Relaxed point defects in C3OF2 (P21/c)

Each is one defect in a periodic cell, named by the atoms that it adds and removes. Nearby atoms may have rearranged, and its site needn't be the most stable one. Unless it was free, the lattice is the bulk crystal's, which may come from another functional.

Nb in place of one C atom (C47F32NbO16, charge +1), loosely relaxed in r2SCAN+rVV10:
96
Lattice="0 10.3212 0 -3.8427 5.1606 -8.1006 -13.0823 0 0.1933" pbc="T T T"
F -6.089 7.237 -8
C -11.46 5.983 -7.851
F -14.746 8.565 -7.929
C -11.493 11.237 -7.867
C -4.608 11.477 -7.86
C -15.652 9.521 -7.804
F -12.428 6.869 -7.659
F -12.475 12.109 -7.666
F -5.534 12.427 -7.7
C -4.109 6.061 -7.424
C -9.113 10.602 -7.369
C -9.09 5.328 -7.325
C -10.191 6.292 -7.163
C -10.241 11.518 -7.139
C -15.443 10.619 -7.039
C -16.43 11.668 -6.987
F -7.97 10.899 -6.761
F -14.305 5.244 -6.654
F -7.937 5.636 -6.733
Nb -16.03 4.525 -6.473
O -10.059 7.321 -6.51
O -3.702 6.605 -6.379
O -10.143 12.489 -6.399
O -16.177 12.748 -6.351
F -14.327 10.797 -6.346
O -5.05 4.358 -5.915
F -7.507 8.404 -5.598
F -7.438 13.395 -5.636
O -5.34 10.026 -5.54
F -13.995 8.097 -5.404
O -11.895 9.844 -5.438
O -11.611 4.689 -5.321
F -13.807 13.414 -5.205
C -5.222 3.542 -4.968
C -6.465 8.067 -4.854
C -5.319 8.994 -4.876
C -11.795 8.809 -4.793
C -6.444 13.119 -4.809
C -12.89 7.822 -4.719
C -11.576 3.699 -4.603
C -12.729 13.116 -4.473
F -3.05 4.108 -4.227
F -3.109 9.482 -4.18
C -6.435 6.953 -4.106
C -4.136 8.644 -4.07
F -9.603 9.412 -4.11
C -4.14 3.308 -4.049
F -7.443 6.093 -4.05
C -10.586 8.523 -3.999
F -9.359 4.192 -3.923
C -12.804 6.753 -3.917
C -6.482 12.098 -3.925
C -10.397 3.375 -3.782
F -13.819 5.901 -3.756
F -7.512 11.283 -3.834
C -12.72 12.064 -3.649
F -13.778 11.27 -3.494
C -5.251 6.592 -3.311
C -4.12 7.539 -3.308
C -10.505 7.45 -3.199
C -4.176 2.375 -3.1
C -11.622 6.498 -3.081
C -5.33 11.771 -3.052
C -10.383 2.322 -2.949
C -11.523 11.719 -2.863
O -5.179 5.515 -2.726
F -3.082 7.169 -2.578
F -9.441 7.2 -2.447
O -5.304 10.74 -2.4
F -3.165 2.206 -2.279
O -11.577 5.544 -2.31
F -9.337 2.028 -2.191
O -11.475 10.693 -2.197
O -13.918 8.55 -2.075
F -2.727 10.218 -1.633
O -6.769 3.08 -1.482
O -6.745 8.109 -1.414
O -13.227 3.17 -1.162
F -8.918 4.72 -1.19
F -2.124 5.046 -1.172
C -13.666 9.316 -1.149
F -8.905 9.724 -1.105
C -1.59 10.377 -1.007
C -6.666 4.071 -0.765
F -11.675 8.198 -0.767
C -6.651 9.096 -0.693
C -7.785 5.002 -0.559
C -13.048 4.173 -0.471
C -0.983 5.226 -0.529
C -7.768 10.037 -0.498
F -4.401 3.538 -0.316
C -12.501 9.178 -0.309
C -1.378 1.095 -0.157
F -4.397 8.538 -0.205
C -5.402 4.378 -0.073
C -5.392 9.395 0.017

Nb in place of one C atom (C47F32NbO16, charge -1), loosely relaxed in r2SCAN+rVV10:
96
Lattice="0 10.3212 0 -3.8427 5.1606 -8.1006 -13.0823 0 0.1933" pbc="T T T"
C -5.082 11.367 -8.068
F -6.127 12.19 -7.997
F -12.577 6.845 -7.895
C -11.46 11.191 -7.93
C -15.774 14.742 -7.905
C -4.835 6.168 -7.805
C -15.908 9.695 -7.839
F -12.465 12.05 -7.757
F -5.851 7.019 -7.604
C -9.216 5.396 -7.381
C -9.154 10.514 -7.256
C -3.903 11.781 -7.308
C -10.361 6.317 -7.243
C -10.238 11.495 -7.169
C -15.642 5.488 -7.071
C -3.633 6.393 -7.065
C -15.869 10.835 -7.115
F -8.123 5.671 -6.681
O -3.857 12.863 -6.701
O -10.332 7.304 -6.521
F -8.06 10.769 -6.538
O -10.147 12.522 -6.501
F -14.516 5.672 -6.373
F -14.774 11.169 -6.421
O -3.548 7.34 -6.185
O -5.633 9.263 -5.827
F -13.661 8.247 -5.739
O -11.979 4.781 -5.47
O -11.677 10.007 -5.435
O -5.6 4.908 -5.322
F -14.037 13.368 -5.214
F -8.209 7.705 -5.039
C -5.889 8.359 -4.99
F -7.614 13.362 -5.02
C -12.756 8.021 -4.795
C -11.848 3.815 -4.727
C -5.38 3.822 -4.74
Nb -3.836 8.676 -4.727
C -11.659 8.99 -4.749
C -6.942 7.575 -4.598
C -12.91 13.137 -4.553
C -6.375 13.103 -4.595
F -3.141 4.447 -4.27
C -4.087 3.515 -4.165
F -9.665 4.533 -4.2
C -6.052 11.866 -4.129
C -10.59 3.603 -3.992
F -2.066 8.794 -3.957
F -6.984 10.904 -4.007
C -12.833 7.022 -3.906
F -9.534 9.58 -3.913
F -13.865 6.193 -3.822
C -6.594 6.539 -3.777
C -10.542 8.715 -3.838
C -4.709 11.542 -3.767
C -12.71 12.056 -3.785
C -3.787 12.606 -3.652
O -4.329 10.306 -3.596
F -13.599 11.084 -3.64
F -7.541 5.695 -3.409
C -4.171 7.164 -3.362
C -10.396 2.532 -3.211
C -5.282 6.263 -3.155
F -2.557 12.348 -3.192
C -11.706 6.721 -3.007
C -10.557 7.646 -3.032
C -11.465 11.862 -3.021
F -9.25 2.286 -2.587
F -3.168 6.867 -2.516
O -5.187 5.238 -2.445
O -11.686 5.699 -2.332
O -11.333 10.902 -2.274
F -9.542 7.32 -2.241
O -6.727 8.132 -1.514
O -6.719 2.952 -1.393
F -8.874 9.783 -1.409
F -2.395 4.65 -1.295
F -8.847 4.657 -1.262
O -13.228 8.329 -1.325
O -13.242 3.079 -1.157
F -2.276 10.079 -1.202
C -6.66 9.147 -0.828
C -6.62 3.979 -0.734
C -7.787 10.078 -0.711
C -7.725 4.946 -0.61
C -1.297 5.038 -0.645
C -13.139 9.311 -0.565
C -13.244 4.133 -0.511
C -1.13 10.265 -0.539
F -4.432 8.623 -0.205
C -5.442 9.477 -0.074
F -4.432 3.374 -0.035
F -10.918 8.726 0.028
C -7.721 0.84 0.072
C -5.411 4.266 0.065
F -11.015 3.72 0.163

Nb in place of one C atom (C47F32NbO16, atomic moments summing to 0.7 μB), loosely relaxed in r2SCAN+rVV10:
96
Lattice="0 10.3212 0 -3.8427 5.1606 -8.1006 -13.0823 0 0.1933" pbc="T T T"
C -9.251 9.368 -8.002
F -6.07 12.157 -7.952
F -12.585 6.84 -7.869
C -11.449 11.155 -7.912
C -15.778 14.735 -7.89
C -4.828 6.189 -7.76
F -12.44 12.029 -7.755
F -5.826 7.059 -7.552
C -9.232 5.374 -7.32
C -3.843 11.654 -7.333
C -10.381 6.295 -7.191
C -9.14 10.457 -7.229
C -15.808 10.696 -7.196
C -10.224 11.448 -7.146
C -15.641 5.455 -7.026
C -3.626 6.375 -7.008
O -3.776 12.676 -6.653
F -8.15 5.649 -6.605
O -10.351 7.281 -6.469
F -8.042 10.717 -6.523
F -14.72 11.001 -6.487
O -10.118 12.476 -6.489
F -14.513 5.628 -6.338
O -3.506 7.334 -6.14
O -5.56 9.307 -5.866
F -13.718 8.207 -5.73
O -11.986 4.735 -5.496
O -11.753 9.993 -5.445
O -5.592 4.955 -5.334
F -8.168 7.859 -5.15
F -14.05 13.315 -5.241
F -7.57 13.379 -5.098
C -5.837 8.442 -5.008
C -11.857 3.769 -4.754
C -5.359 3.877 -4.754
C -12.793 7.987 -4.803
C -11.709 8.974 -4.763
Nb -3.766 8.723 -4.726
C -6.342 13.132 -4.651
C -6.942 7.695 -4.64
C -12.923 13.094 -4.573
F -9.668 4.472 -4.223
F -3.161 4.584 -4.194
C -6.006 11.909 -4.164
C -4.077 3.618 -4.13
F -6.912 10.923 -4.061
C -10.602 3.552 -4.011
C -12.844 6.986 -3.913
C -10.582 8.719 -3.856
F -2.029 8.75 -3.874
F -9.592 9.604 -3.928
F -13.867 6.146 -3.808
C -6.661 6.682 -3.777
C -4.657 11.624 -3.786
C -12.738 12.027 -3.782
O -4.212 10.404 -3.694
C -3.76 2.395 -3.625
F -13.645 11.074 -3.615
F -7.615 5.84 -3.448
C -4.207 7.287 -3.277
C -10.415 2.49 -3.216
F -2.543 2.15 -3.141
C -5.357 6.404 -3.105
C -11.708 6.704 -3.02
C -10.576 7.649 -3.049
C -11.496 11.835 -3.008
F -9.272 2.246 -2.587
O -5.291 5.392 -2.401
F -3.263 6.987 -2.379
O -11.676 5.693 -2.327
F -9.56 7.349 -2.251
O -11.379 10.894 -2.235
O -6.721 8.136 -1.497
O -6.705 2.92 -1.392
F -2.4 4.671 -1.367
F -8.863 9.79 -1.412
O -13.303 3.056 -1.283
F -8.827 4.636 -1.267
O -13.27 8.364 -1.308
F -2.273 10.157 -1.199
C -6.66 9.146 -0.801
C -6.618 3.928 -0.705
C -1.294 5.029 -0.728
C -7.789 10.077 -0.693
C -13.252 4.093 -0.631
C -7.717 4.908 -0.59
C -13.153 9.342 -0.554
C -1.132 10.317 -0.531
F -4.434 8.619 -0.169
F -4.427 3.317 -0.017
F -11.03 3.58 0.011
C -1.21 6.156 0.003
F -10.937 8.714 0.019
C -5.448 9.467 -0.03
C -7.732 0.831 0.103
C -12.038 4.432 0.14

Nb in place of one C atom (C47F32NbO16, charge +2, atomic moments summing to 0.7 μB), loosely relaxed in r2SCAN+rVV10:
96
Lattice="0 10.3212 0 -3.8427 5.1606 -8.1006 -13.0823 0 0.1933" pbc="T T T"
F -6.078 7.185 -8.024
C -11.5 11.214 -7.852
C -4.592 11.512 -7.882
C -11.469 5.966 -7.843
C -15.648 9.517 -7.816
F -5.5 12.473 -7.7
F -12.444 6.845 -7.642
F -12.495 12.068 -7.638
C -4.091 6.053 -7.452
C -9.104 10.613 -7.385
C -9.091 5.321 -7.336
C -10.194 6.285 -7.171
C -10.245 11.51 -7.132
C -15.45 10.585 -7.012
C -16.424 11.658 -6.972
F -7.93 5.632 -6.761
F -7.959 10.921 -6.789
F -14.335 5.206 -6.629
Nb -16.038 4.504 -6.45
O -10.056 7.319 -6.529
O -3.704 6.581 -6.395
O -10.152 12.475 -6.385
F -14.363 10.748 -6.283
O -16.138 12.716 -6.325
O -5.012 4.308 -5.894
F -7.492 8.445 -5.653
O -5.326 10.074 -5.566
F -7.435 13.396 -5.626
F -13.984 8.068 -5.437
O -11.901 9.839 -5.432
O -11.624 4.667 -5.317
F -13.81 13.384 -5.188
C -5.233 3.534 -4.917
C -6.465 8.114 -4.89
C -5.316 9.04 -4.9
C -11.785 8.79 -4.813
C -6.464 13.132 -4.772
C -12.879 7.797 -4.75
C -11.575 3.678 -4.6
C -12.729 13.096 -4.457
F -3.053 4.089 -4.233
F -3.113 9.522 -4.179
F -7.451 6.133 -4.105
C -6.447 6.997 -4.141
C -4.146 8.688 -4.078
F -9.596 9.397 -4.121
C -4.158 3.321 -3.99
C -10.571 8.501 -4.025
F -9.354 4.176 -3.934
C -12.797 6.735 -3.939
C -6.51 12.117 -3.878
C -10.39 3.362 -3.782
F -13.82 5.891 -3.767
F -7.528 11.296 -3.799
C -12.721 12.062 -3.61
F -13.781 11.272 -3.434
C -5.27 6.636 -3.336
C -4.14 7.588 -3.308
C -10.488 7.425 -3.228
C -11.622 6.497 -3.089
C -4.188 2.389 -3.041
C -5.355 11.786 -2.996
C -10.377 2.325 -2.928
O -5.19 5.549 -2.772
C -11.533 11.751 -2.796
F -3.113 7.222 -2.562
F -9.43 7.179 -2.468
O -5.309 10.738 -2.381
F -3.167 2.184 -2.251
O -11.598 5.579 -2.27
F -9.334 2.041 -2.162
O -13.9 8.493 -2.081
O -11.511 10.781 -2.045
F -2.724 10.179 -1.643
O -6.752 3.088 -1.507
O -6.757 8.096 -1.412
O -13.262 3.199 -1.168
F -8.918 4.692 -1.175
F -2.097 5.116 -1.237
C -13.654 9.278 -1.18
F -8.927 9.703 -1.077
C -1.582 10.332 -1.036
C -6.651 4.072 -0.778
F -11.584 8.281 -0.828
C -6.663 9.08 -0.687
C -7.783 4.983 -0.551
C -0.974 5.288 -0.582
C -13.048 4.204 -0.51
C -7.782 10.018 -0.485
F -4.375 3.568 -0.354
C -12.462 9.162 -0.342
C -1.366 1.054 -0.181
F -4.402 8.525 -0.206
C -5.387 4.392 -0.096
C -5.4 9.381 0.016
F -10.928 3.387 0.149

Nb in place of one C atom (C47F32NbO16, charge +2, atomic moments summing to 0.7 μB), loosely relaxed in HSE06:
96
Lattice="0 10.3212 0 -3.8427 5.1606 -8.1006 -13.0823 0 0.1933" pbc="T T T"
F -6.055 7.185 -8.016
F -14.787 8.563 -7.935
C -4.602 11.518 -7.87
C -11.472 5.952 -7.841
C -15.65 9.531 -7.803
C -11.5 11.204 -7.847
F -5.5 12.473 -7.693
F -12.437 6.826 -7.635
F -12.492 12.045 -7.626
C -4.098 6.011 -7.439
C -9.099 10.622 -7.391
C -9.097 5.307 -7.342
C -10.197 6.267 -7.172
C -10.248 11.499 -7.128
C -15.457 10.588 -6.998
C -16.428 11.659 -6.969
F -7.947 5.615 -6.764
F -7.965 10.941 -6.8
F -14.368 5.186 -6.649
Nb -16.052 4.485 -6.464
O -10.058 7.291 -6.532
O -3.694 6.521 -6.39
O -10.165 12.446 -6.372
F -14.386 10.748 -6.262
O -16.142 12.709 -6.332
O -4.997 4.272 -5.89
F -7.483 8.455 -5.654
O -5.314 10.051 -5.573
F -7.425 13.409 -5.624
F -13.971 8.062 -5.435
O -11.899 9.817 -5.429
O -11.596 4.642 -5.316
F -13.777 13.384 -5.194
C -5.228 3.522 -4.914
C -6.467 8.116 -4.896
C -5.311 9.026 -4.91
C -11.786 8.779 -4.811
C -6.467 13.136 -4.775
C -12.881 7.793 -4.743
C -11.554 3.663 -4.601
C -12.714 13.092 -4.46
F -3.058 4.079 -4.23
F -3.114 9.497 -4.199
F -7.452 6.151 -4.112
C -6.455 7.008 -4.15
C -4.14 8.669 -4.097
F -9.605 9.379 -4.129
C -4.151 3.321 -3.985
C -10.573 8.49 -4.026
F -9.343 4.153 -3.938
C -12.804 6.74 -3.935
C -6.519 12.133 -3.882
C -10.373 3.349 -3.782
F -13.816 5.899 -3.766
F -7.531 11.321 -3.794
C -12.715 12.071 -3.612
C -5.276 6.642 -3.353
F -13.769 11.29 -3.437
C -4.138 7.579 -3.33
C -10.493 7.423 -3.231
C -11.628 6.503 -3.089
C -4.191 2.396 -3.042
C -5.364 11.805 -3.003
C -10.372 2.327 -2.924
O -5.203 5.564 -2.794
C -11.535 11.766 -2.789
F -3.123 7.211 -2.585
F -9.441 7.168 -2.482
O -5.324 10.77 -2.387
O -11.613 5.595 -2.274
F -9.346 2.04 -2.155
F -3.187 2.186 -2.249
O -13.9 8.523 -2.073
O -11.528 10.818 -2.027
F -2.715 10.185 -1.636
O -6.726 3.114 -1.506
O -6.757 8.116 -1.425
O -13.259 3.233 -1.153
F -8.895 4.692 -1.176
F -2.081 5.135 -1.235
C -13.661 9.289 -1.168
F -8.92 9.698 -1.074
C -1.59 10.337 -1.018
C -6.635 4.088 -0.78
F -11.592 8.31 -0.827
C -6.665 9.085 -0.695
C -7.773 4.987 -0.551
C -0.975 5.305 -0.57
C -13.049 4.226 -0.496
C -7.784 10.015 -0.484
F -4.362 3.605 -0.365
C -12.467 9.168 -0.338
C -1.368 1.046 -0.164
F -4.419 8.523 -0.212
C -5.373 4.412 -0.101
C -5.404 9.378 0.009

Nb in place of one C atom (C47F32NbO16, charge +1), loosely relaxed in HSE06:
96
Lattice="0 10.3212 0 -3.8427 5.1606 -8.1006 -13.0823 0 0.1933" pbc="T T T"
F -6.075 7.229 -7.993
C -11.462 5.978 -7.854
F -14.753 8.578 -7.925
C -11.496 11.23 -7.865
C -15.639 9.533 -7.799
C -4.614 11.474 -7.85
F -12.414 6.866 -7.665
F -12.472 12.093 -7.663
F -5.537 12.405 -7.676
C -4.136 6.004 -7.429
C -9.116 10.603 -7.363
C -9.095 5.314 -7.327
C -10.195 6.277 -7.165
C -10.25 11.506 -7.13
C -15.444 10.615 -7.029
C -16.432 11.67 -6.972
F -7.987 10.904 -6.752
F -14.279 5.218 -6.706
F -7.956 5.616 -6.728
Nb -16.011 4.521 -6.52
O -10.059 7.293 -6.514
O -3.695 6.535 -6.397
O -10.159 12.46 -6.384
F -14.348 10.795 -6.327
O -16.177 12.727 -6.343
O -5.048 4.31 -5.905
F -7.491 8.409 -5.599
F -7.43 13.401 -5.624
O -5.326 10.001 -5.549
F -13.983 8.095 -5.397
O -11.89 9.818 -5.44
O -11.583 4.68 -5.319
F -13.783 13.437 -5.201
C -5.223 3.532 -4.957
C -6.463 8.064 -4.86
C -5.309 8.976 -4.891
C -11.794 8.797 -4.789
C -6.454 13.118 -4.796
C -12.894 7.822 -4.706
C -11.557 3.699 -4.605
C -12.717 13.13 -4.476
F -3.065 4.104 -4.203
F -3.106 9.445 -4.208
F -7.445 6.106 -4.054
C -6.444 6.959 -4.114
C -4.128 8.617 -4.093
F -9.606 9.39 -4.126
C -4.141 3.318 -4.026
C -10.584 8.513 -4.002
F -9.349 4.184 -3.928
C -12.815 6.768 -3.901
C -6.496 12.108 -3.918
C -10.381 3.374 -3.786
F -7.515 11.296 -3.819
F -13.821 5.921 -3.737
C -12.714 12.084 -3.659
F -13.766 11.3 -3.507
C -5.259 6.601 -3.323
C -4.115 7.528 -3.324
C -10.505 7.455 -3.197
C -4.186 2.387 -3.088
C -11.631 6.52 -3.07
C -10.375 2.332 -2.957
C -5.345 11.786 -3.044
C -11.517 11.735 -2.878
O -5.198 5.538 -2.735
F -3.095 7.157 -2.588
F -9.447 7.199 -2.458
O -5.317 10.766 -2.399
F -3.196 2.206 -2.265
O -11.59 5.578 -2.3
F -9.346 2.032 -2.195
O -11.472 10.715 -2.222
O -13.922 8.566 -2.062
F -2.726 10.213 -1.647
O -6.747 3.11 -1.484
O -6.743 8.14 -1.425
O -13.215 3.21 -1.157
F -8.894 4.725 -1.198
F -2.107 5.053 -1.171
C -13.671 9.317 -1.136
F -8.892 9.737 -1.117
C -1.606 10.372 -1.007
C -6.653 4.087 -0.765
F -11.693 8.197 -0.749
C -6.652 9.111 -0.699
C -7.777 5.008 -0.56
C -13.037 4.198 -0.473
C -0.983 5.243 -0.527
C -7.77 10.045 -0.504
F -4.399 3.562 -0.31
C -12.511 9.189 -0.3
C -1.399 1.073 -0.156
F -4.414 8.533 -0.201
C -5.394 4.39 -0.068
C -5.395 9.392 0.015

Nb in place of one C atom (C47F32NbO16, atomic moments summing to 0.7 μB), loosely relaxed in HSE06:
96
Lattice="0 10.3212 0 -3.8427 5.1606 -8.1006 -13.0823 0 0.1933" pbc="T T T"
F -6.156 7.177 -8.028
F -14.772 8.579 -7.862
C -4.555 11.505 -7.865
C -11.478 5.956 -7.83
C -15.688 9.529 -7.767
C -11.495 11.258 -7.847
F -5.489 12.454 -7.757
F -12.45 6.815 -7.6
F -12.458 12.136 -7.638
C -4.144 6.077 -7.473
C -9.112 10.613 -7.378
C -9.106 5.303 -7.328
C -10.206 6.26 -7.156
C -10.238 11.52 -7.128
C -15.469 10.646 -7.025
C -16.413 11.699 -6.99
F -7.97 10.915 -6.794
F -7.971 5.596 -6.719
F -14.44 5.196 -6.562
Nb -16.161 4.476 -6.473
O -3.723 6.683 -6.493
O -10.072 7.271 -6.494
O -10.138 12.469 -6.375
O -16.114 12.808 -6.355
F -14.344 10.8 -6.345
O -4.993 4.417 -5.893
F -7.391 13.385 -5.661
F -7.508 8.412 -5.588
O -5.33 9.988 -5.555
F -13.954 8.087 -5.38
O -11.879 9.829 -5.42
O -11.539 4.653 -5.31
F -13.723 13.412 -5.2
C -5.208 3.548 -4.943
C -6.474 8.065 -4.852
C -5.317 8.971 -4.89
C -11.77 8.802 -4.781
C -6.39 13.116 -4.838
C -12.857 7.814 -4.705
C -11.513 3.679 -4.584
C -12.678 13.117 -4.453
F -3.056 4.063 -4.211
F -3.104 9.414 -4.214
F -7.463 6.112 -4.055
C -6.454 6.957 -4.113
C -4.134 8.599 -4.099
F -9.596 9.43 -4.103
C -4.168 3.292 -4.041
C -10.556 8.531 -3.996
C -6.44 12.08 -3.962
F -9.301 4.159 -3.918
C -12.763 6.75 -3.913
F -7.506 11.301 -3.9
C -10.337 3.362 -3.763
F -13.76 5.898 -3.745
C -12.687 12.092 -3.609
F -13.736 11.305 -3.459
C -5.278 6.592 -3.314
C -4.123 7.497 -3.348
C -10.461 7.463 -3.209
C -4.199 2.297 -3.142
C -11.569 6.504 -3.096
C -5.336 11.728 -3.096
C -10.344 2.337 -2.912
C -11.504 11.766 -2.805
O -5.246 5.554 -2.68
F -3.09 7.114 -2.629
F -9.405 7.218 -2.463
F -3.162 2.117 -2.352
O -5.358 10.7 -2.406
O -11.506 5.549 -2.346
F -9.32 2.035 -2.147
O -13.956 8.594 -2.149
O -11.469 10.771 -2.108
F -2.811 10.156 -1.605
O -6.827 3.079 -1.393
O -6.766 8.131 -1.425
F -8.926 4.758 -1.155
C -13.733 9.313 -1.193
O -13.237 3.152 -1.112
F -2.108 5.056 -1.111
F -8.914 9.728 -1.095
C -1.669 10.333 -1.009
F -11.668 8.324 -0.88
C -6.695 4.083 -0.726
C -6.663 9.11 -0.714
C -7.798 5.034 -0.532
C -0.953 5.222 -0.493
C -7.781 10.039 -0.5
C -13.057 4.169 -0.421
C -12.551 9.182 -0.376
F -4.434 3.55 -0.318
C -1.445 1.057 -0.185
F -4.435 8.522 -0.213
C -5.415 4.391 -0.066
C -5.406 9.39 0.001

Nb in place of one C atom (C47F32NbO16, charge -1, atomic moments summing to 1.3 μB), relaxed in HSE06:
96
Lattice="0 10.3212 0 -3.8427 5.1606 -8.1006 -13.0823 0 0.1933" pbc="T T T"
F -14.847 8.616 -7.904
C -11.466 5.979 -7.847
C -15.764 9.569 -7.787
C -11.481 11.277 -7.838
C -4.606 11.555 -7.823
F -5.556 12.485 -7.674
F -12.441 6.841 -7.646
F -12.436 12.16 -7.627
C -4.287 5.998 -7.479
C -9.109 10.602 -7.353
C -9.116 5.312 -7.259
C -10.214 6.277 -7.136
C -10.226 11.521 -7.109
C -15.519 10.681 -7.048
C -16.451 11.746 -6.97
F -7.974 10.884 -6.747
F -8.021 5.585 -6.576
Nb -16.162 4.525 -6.495
F -14.428 5.305 -6.496
O -3.862 6.675 -6.539
O -10.091 7.297 -6.486
F -14.368 10.817 -6.398
O -10.122 12.465 -6.352
O -16.142 12.826 -6.302
O -5.045 4.451 -5.796
O -5.381 9.942 -5.562
F -7.547 8.352 -5.483
O -11.896 9.824 -5.461
F -7.427 13.402 -5.548
F -13.951 8.065 -5.42
O -11.504 4.696 -5.305
F -13.694 13.451 -5.254
C -5.215 3.549 -4.89
C -5.326 8.923 -4.902
C -6.473 8.012 -4.8
C -11.792 8.814 -4.793
C -6.396 13.107 -4.768
C -12.864 7.815 -4.719
C -11.51 3.726 -4.57
C -12.67 13.16 -4.476
F -3.082 9.365 -4.347
F -3.041 4.01 -4.167
C -4.103 8.551 -4.177
C -6.415 6.912 -4.052
F -9.625 9.471 -4.12
C -4.151 3.244 -4.024
C -10.585 8.573 -3.989
F -7.426 6.075 -3.923
C -12.765 6.765 -3.908
F -7.514 11.281 -3.851
C -6.431 12.042 -3.93
F -9.322 4.214 -3.837
C -10.363 3.411 -3.716
F -13.741 5.893 -3.742
C -12.691 12.115 -3.655
F -13.734 11.313 -3.556
C -4.046 7.445 -3.432
C -5.202 6.555 -3.309
C -4.161 2.2 -3.182
C -10.486 7.525 -3.178
C -11.578 6.55 -3.071
C -5.308 11.649 -3.115
C -10.38 2.369 -2.888
C -11.514 11.76 -2.857
F -2.968 7.063 -2.783
O -5.154 5.538 -2.64
F -3.089 1.961 -2.455
F -9.423 7.298 -2.433
O -5.332 10.605 -2.442
O -11.499 5.59 -2.33
O -11.45 10.704 -2.26
F -9.364 2.06 -2.113
O -13.809 8.53 -2.134
F -2.765 9.971 -1.734
O -6.829 3.101 -1.396
O -6.712 8.137 -1.39
C -13.637 9.28 -1.174
F -8.846 9.767 -1.174
O -13.353 3.209 -1.116
F -8.921 4.789 -1.147
C -1.679 10.225 -1.056
F -2.202 5.129 -1.045
F -11.563 8.347 -0.764
C -6.693 4.101 -0.724
C -6.619 9.135 -0.702
C -7.791 5.056 -0.527
C -1.024 5.28 -0.456
C -7.739 10.07 -0.531
C -13.146 4.218 -0.417
F -4.441 3.542 -0.306
C -12.503 9.258 -0.33
C -1.57 0.946 -0.217
C -5.414 4.391 -0.055
F -4.408 8.54 -0.129
F -2.484 1.885 0.003
C -5.382 9.412 0.047
